Relaxed structures: KNa2Au3SbAs

In KNa2Au3SbAs, every As atom was replaced by P or Bi. Each began in the structure of KNa2Au3SbAs, and the atoms and the lattice relaxed within its symmetry.

KNa2Au3SbAs (R3m), relaxed in LDA (our DFT code):
{"group": "R3m", "cell": {"a": 5.673, "c": 20.03}, "sites": [["As", "3a", 0, 0, 0.7342], ["Au", "9b", 0.0001, 0.5, 0.4959], ["K", "3a", 0, 0, 0.0039], ["Na", "3a", 0, 0, 0.4234], ["Na", "3a", 0, 0, 0.5822], ["Sb", "3a", 0, 0, 0.2685]]}

KNa2Au3SbAs (R3m), relaxed in SOGGA (VASP):
{"group": "R3m", "cell": {"a": 5.737, "c": 20.309}, "sites": [["As", "3a", 0, 0, 0.7358], ["Au", "9b", 0.0002, 0.5001, 0.4961], ["K", "3a", 0, 0, 0.0037], ["Na", "3a", 0, 0, 0.4228], ["Na", "3a", 0, 0, 0.5823], ["Sb", "3a", 0, 0, 0.267]]}

KNa2Au3SbAs (R3m), relaxed in r2SCANh (VASP):
{"group": "R3m", "cell": {"a": 5.861, "c": 20.377}, "sites": [["As", "3a", 0, 0, 0.2625], ["Au", "9b", 0.167, 0.3339, 0.8375], ["K", "3a", 0, 0, 0.9961], ["Na", "3a", 0, 0, 0.4152], ["Na", "3a", 0, 0, 0.5787], ["Sb", "3a", 0, 0, 0.7351]]}

KNa2Au3SbAs (R3m), relaxed in WC (SIESTA):
{"group": "R3m", "cell": {"a": 5.816, "c": 20.351}, "sites": [["As", "3a", 0, 0, 0.7339], ["Au", "9b", 0.0005, 0.5002, 0.4962], ["K", "3a", 0, 0, 0.0034], ["Na", "3a", 0, 0, 0.4232], ["Na", "3a", 0, 0, 0.5819], ["Sb", "3a", 0, 0, 0.269]]}

KNa2Au3SbP (R3m), relaxed in LDA (our DFT code):
{"group": "R3m", "cell": {"a": 5.695, "c": 19.654}, "sites": [["Au", "9b", 0.0008, 0.5004, 0.507], ["K", "3a", 0, 0, 0.9971], ["Na", "3a", 0, 0, 0.4123], ["Na", "3a", 0, 0, 0.5762], ["P", "3a", 0, 0, 0.2615], ["Sb", "3a", 0, 0, 0.7321]]}

KNa2Au3SbP (R3m), relaxed in SOGGA (VASP):
{"group": "R3m", "cell": {"a": 5.758, "c": 19.924}, "sites": [["Au", "9b", 0.0004, 0.5002, 0.5068], ["K", "3a", 0, 0, 0.9972], ["Na", "3a", 0, 0, 0.4123], ["Na", "3a", 0, 0, 0.577], ["P", "3a", 0, 0, 0.2598], ["Sb", "3a", 0, 0, 0.7336]]}

KNa2Au3BiSb (R3m), relaxed in PBEsol (VASP):
{"group": "R3m", "cell": {"a": 5.786, "c": 21.419}, "sites": [["Au", "9b", 0.1672, 0.3343, 0.8311], ["Bi", "3a", 0, 0, 0.2693], ["K", "3a", 0, 0, 0.0025], ["Na", "3a", 0, 0, 0.4267], ["Na", "3a", 0, 0, 0.576], ["Sb", "3a", 0, 0, 0.7322]]}

KNa2Au3BiSb (R3m), relaxed in r2SCAN (our DFT code):
{"group": "R3m", "cell": {"a": 5.874, "c": 21.616}, "sites": [["Au", "9b", 0.0012, 0.5006, 0.5024], ["Bi", "3a", 0, 0, 0.7325], ["K", "3a", 0, 0, 0.9973], ["Na", "3a", 0, 0, 0.4228], ["Na", "3a", 0, 0, 0.5739], ["Sb", "3a", 0, 0, 0.2663]]}

KNa2Au3BiSb (R3m), relaxed in LDA (our DFT code):
{"group": "R3m", "cell": {"a": 5.686, "c": 21.074}, "sites": [["Au", "9b", 0.0009, 0.5005, 0.5022], ["Bi", "3a", 0, 0, 0.729], ["K", "3a", 0, 0, 0.9974], ["Na", "3a", 0, 0, 0.4246], ["Na", "3a", 0, 0, 0.5729], ["Sb", "3a", 0, 0, 0.2696]]}

KNa2Au3BiSb (R3m), relaxed in SOGGA (VASP):
{"group": "R3m", "cell": {"a": 5.752, "c": 21.316}, "sites": [["Au", "9b", 0.0009, 0.5005, 0.5022], ["Bi", "3a", 0, 0, 0.7302], ["K", "3a", 0, 0, 0.9975], ["Na", "3a", 0, 0, 0.4242], ["Na", "3a", 0, 0, 0.5734], ["Sb", "3a", 0, 0, 0.2682]]}

KNa2Au3BiSb (R3m), relaxed in r2SCANh (VASP):
{"group": "R3m", "cell": {"a": 5.873, "c": 21.561}, "sites": [["Au", "9b", 0.1674, 0.3347, 0.8307], ["Bi", "3a", 0, 0, 0.2671], ["K", "3a", 0, 0, 0.0024], ["Na", "3a", 0, 0, 0.4256], ["Na", "3a", 0, 0, 0.5786], ["Sb", "3a", 0, 0, 0.7341]]}

KNa2Au3BiSb (R3m), relaxed in WC (SIESTA):
{"group": "R3m", "cell": {"a": 5.822, "c": 21.341}, "sites": [["Au", "9b", 0.1671, 0.3342, 0.8314], ["Bi", "3a", 0, 0, 0.2723], ["K", "3a", 0, 0, 0.0019], ["Na", "3a", 0, 0, 0.4271], ["Na", "3a", 0, 0, 0.5754], ["Sb", "3a", 0, 0, 0.7292]]}
